Relaxed point defects in ScKC2O6 (I-42d)

Each is one defect in a periodic cell, named by the atoms that it adds and removes. Nearby atoms may have rearranged, and its site needn't be the most stable one. Unless it was free, the lattice is the bulk crystal's, which may come from another functional.

B in place of one C atom (BC19K10O60Sc10, charge +1), loosely relaxed in r2SCAN:
100
Lattice="9.2513 3.0838 -7.2493 -3.0838 9.2513 -7.2493 9.2513 3.0838 7.2493" pbc="T T T"
O 6.508 11.439 -13.014
C 5.253 11.137 -12.9
O 4.748 10.557 -11.876
Sc 5.773 9.221 -10.666
K 9.216 12.067 -10.556
O 6.678 10.986 -9.953
O 4.145 9.368 -9.156
O 10.137 10.014 -9.085
C 4.245 8.073 -8.975
O 1.338 9.246 -9.044
C 1.221 10.538 -8.917
C 7.184 10.528 -8.878
O 7.179 9.244 -8.659
O 9.809 8.004 -8.244
O 3.585 7.527 -8.036
O 7.779 11.289 -8.017
O 10.487 13.503 -7.922
K 6.609 6.642 -7.446
Sc 2.755 9.305 -7.235
Sc 8.965 9.732 -7.239
K 12.802 11.966 -7.187
O 13.738 14.526 -6.655
O 0.954 8.321 -6.439
O 4.687 9.887 -6.424
O 10.882 10.136 -6.309
O 9.124 4.885 -6.141
O 8.215 8.385 -5.86
C 4.668 4.916 -5.584
C 1.6 7.609 -5.605
C 4.147 10.525 -5.457
O 9.077 11.165 -5.529
B 10.321 4.689 -5.426
O 2.871 7.874 -5.422
O 2.848 10.608 -5.402
C 10.357 10.923 -5.439
O 3.519 4.422 -5.155
O 14.739 11.068 -5.234
O 5.06 6.015 -5.075
C 8.782 7.657 -4.964
O 1.112 6.635 -4.927
O 10.055 7.455 -4.905
O 13.789 6.897 -4.589
O 4.825 11.123 -4.539
O 11.013 11.46 -4.478
O 10.888 4.828 -4.295
Sc 3.082 6.202 -4.106
O 8.056 7.067 -4.069
K 12.3 9.085 -3.916
K 6.141 8.889 -3.69
K 5.988 3.045 -3.579
Sc 9.267 12.382 -3.577
O 8.489 4.394 -3.054
Sc 9.737 6.164 -3.137
O 8.389 10.487 -2.906
O 1.983 5.147 -2.696
O 4.034 7.333 -2.667
O 2.396 10.298 -2.613
O 3.616 1.918 -2.544
O 14.297 10.505 -2.495
O 10.29 7.97 -2.095
C 7.647 11.042 -2.031
C 8.009 4.673 -1.914
O 5.018 5.434 -1.94
C 1.146 5.672 -1.866
C 4.867 6.717 -1.903
O 7.725 12.345 -1.906
O 14.138 6.098 -1.772
C 14.15 4.801 -1.68
O 11.344 6.065 -1.65
O 8.286 5.858 -1.395
C 11.159 7.341 -1.388
O 17.719 8.02 -1.449
O 6.817 10.429 -1.269
O 7.249 3.902 -1.223
O 5.579 7.381 -1.058
O 4.909 1.857 -0.689
O 11.836 7.871 -0.456
K 2.864 3.688 -0.415
Sc 6.396 5.597 -0.178
K 8.812 8.97 0.052
Sc 12.839 6.093 0.157
O 1.28 1.539 0.425
K 9.113 3.372 0.748
O 14.535 7.325 0.775
O 4.59 5.249 0.928
O 10.914 5.591 1.042
O 7.3 6.89 1.203
O 6.414 4.12 1.486
C 5.161 4.387 1.701
C 11.446 4.848 1.936
O 12.736 4.696 1.95
C 6.738 7.701 2.031
O 10.736 4.219 2.812
O 7.467 8.301 2.931
Sc 6.155 2.789 3.579
K 9.314 6.465 3.56
O 6.983 4.753 4.099
C 7.713 4.261 5.016
O 7.708 2.957 5.175
Sc 9.159 3.087 6.779

B in place of one C atom (BC19K10O60Sc10, charge -1), loosely relaxed in r2SCAN:
100
Lattice="9.2513 3.0838 -7.2493 -3.0838 9.2513 -7.2493 9.2513 3.0838 7.2493" pbc="T T T"
O 5.383 11.749 -13.228
C 5.74 10.93 -12.297
O 6.976 10.656 -12.05
O 4.841 10.335 -11.593
K 9.238 12.048 -11.322
Sc 6.337 9.194 -10.495
O 10.978 13.352 -9.726
O 4.523 8.544 -9.278
O 8.116 9.796 -9.291
C 1.765 9.949 -9.22
O 6.461 7.466 -9.079
O 6.209 10.927 -9.124
C 5.274 7.632 -8.678
C 7.389 10.72 -8.682
O 9.883 7.703 -8.294
O 2.541 10.376 -8.292
O 4.713 7.029 -7.695
O 7.919 11.284 -7.675
Sc 3.13 8.443 -7.523
Sc 9.402 9.694 -7.428
K 12.816 12.969 -7.145
O 11.067 10.855 -6.791
O 1.271 7.75 -6.686
K 6.893 5.853 -6.581
O 7.796 8.738 -6.407
O 4.127 9.745 -6.242
O 9.537 5.231 -5.806
C 1.83 7.203 -5.664
C 10.537 11.375 -5.744
O 3.122 7.304 -5.564
O 9.816 8.255 -5.6
B 10.88 4.965 -5.541
C 8.53 8.154 -5.524
O 2.968 4.521 -5.405
C 4.269 4.472 -5.444
O 9.321 11.017 -5.439
C 3.548 10.469 -5.348
O 2.274 10.547 -5.204
O 11.133 12.19 -4.962
O 1.199 6.592 -4.736
O 14.872 10.83 -4.689
O 4.907 5.159 -4.558
O 7.997 7.446 -4.59
O 13.804 7.337 -4.454
O 4.281 11.177 -4.542
O 11.453 5.53 -4.447
K 12.429 9.825 -3.975
Sc 9.794 6.488 -3.873
K 6.093 9.254 -3.886
Sc 9.203 12.44 -3.814
Sc 3.065 6.012 -3.713
K 6.396 3.035 -3.559
O 8.465 5.08 -3.063
O 3.953 7.81 -2.913
O 8.136 10.773 -2.914
O 10.487 8.249 -2.819
O 4.221 1.526 -2.738
O 2.154 4.342 -2.693
C 7.732 5.425 -2.078
O 10.842 11.76 -2.122
C 16.665 6.83 -1.979
C 1.477 5.085 -1.877
O 4.487 5.911 -1.908
O 1.679 6.369 -1.921
C 4.497 7.233 -1.908
C 7.695 11.438 -1.916
O 7.894 12.733 -1.905
O 16.302 5.617 -1.792
O 13.473 6.132 -1.795
C 10.889 7.605 -1.786
O 10.682 6.32 -1.747
O 7.563 6.64 -1.689
C 13.431 4.834 -1.634
O 7.065 4.509 -1.42
O 17.505 7.443 -1.199
O 5.083 7.829 -0.946
O 7.066 10.913 -0.926
O 11.474 8.15 -0.78
O 12.79 4.371 -0.634
K 3.577 2.966 -0.448
Sc 5.968 5.912 -0.291
Sc 0.489 0.488 0.03
Sc 12.109 6.25 0.072
K 8.656 8.847 0.083
K 8.559 3.12 0.455
O 2.247 0.997 0.86
O 10.306 5.403 0.943
O 14.082 6.838 0.912
O 5.924 4.154 1.007
O 4.247 5.58 1.01
O 7.111 6.795 1.155
C 4.899 4.655 1.639
C 10.91 4.696 1.828
O 12.195 4.836 1.962
C 6.828 7.497 2.197
O 10.328 3.848 2.6
O 7.785 8.024 2.88
Sc 5.641 2.713 3.734
K 9.063 6.006 4.023
O 6.91 4.373 4.264
